Relaxed structures from a DFT study of a free-standing (010) film of 5 cation layers cut from non-polar orthorhombic (Pbcn) Hf0.5Zr0.5O2; indexed on a 4.9 × 5.7 × 5.2 Å cell, Hf and Zr in alternate planes, bare

They can include metastable forms, forms that only their symmetry keeps from distorting, and reference structures, such as a clean host or a free molecule. Many lattices were held, and may come from another functional. Learned potentials proposed many of the starting structures, and made any amorphous part.

A film (5 Hf, 20 O and 5 Zr atoms), relaxed in r2SCAN+rVV10:
30
Lattice="4.9491 0 0 0 5.2088 0 0 0 27" pbc="T T F"
O 1.228 0.136 7.005
O 3.73 2.437 7.008
Zr 0.004 3.892 7.676
Hf 2.478 1.286 8.096
O 1.335 2.881 8.723
O 3.618 4.897 8.724
O 1.343 0.309 9.792
O 3.608 2.259 9.795
Hf 2.475 3.888 10.334
Zr 0.001 1.282 10.984
O 1.136 2.957 11.523
O 3.818 4.815 11.522
O 1.121 0.34 12.636
O 3.834 2.222 12.638
Hf 0.002 3.886 13.144
Zr 2.476 1.283 13.838
O 1.34 2.962 14.356
O 3.61 4.811 14.353
O 1.36 0.34 15.475
O 3.592 2.225 15.475
Hf 2.477 3.888 15.993
Zr 0.003 1.286 16.654
O 1.148 2.934 17.194
O 3.807 4.844 17.191
O 1.14 0.284 18.289
O 3.812 2.289 18.288
Hf 0 3.892 18.903
Zr 2.474 1.289 19.336
O 1.25 2.747 19.995
O 3.698 5.038 19.992

A film (5 Hf, 20 O and 5 Zr atoms), relaxed in r2SCAN+rVV10:
30
Lattice="4.9491 0 0 0 5.2088 0 0 0 27" pbc="T T F"
O 1.224 0.105 7.009
O 3.772 2.472 7.009
Hf 0.022 3.894 7.74
Zr 2.497 1.289 8.06
O 1.356 2.876 8.749
O 3.637 4.911 8.748
O 1.343 0.288 9.791
O 3.651 2.291 9.791
Hf 2.497 3.894 10.356
Zr 0.023 1.291 10.982
O 1.161 2.955 11.539
O 3.835 4.833 11.536
O 1.145 0.343 12.634
O 3.849 2.238 12.634
Hf 0.021 3.896 13.151
Zr 2.494 1.294 13.834
O 1.359 2.97 14.36
O 3.631 4.826 14.357
O 1.379 0.35 15.471
O 3.613 2.24 15.469
Hf 2.496 3.899 15.993
Zr 0.021 1.297 16.648
O 1.167 2.943 17.193
O 3.826 4.857 17.189
O 1.159 0.294 18.284
O 3.829 2.301 18.282
Hf 0.018 3.903 18.9
Zr 2.492 1.301 19.33
O 1.267 2.758 19.991
O 3.716 5.05 19.988
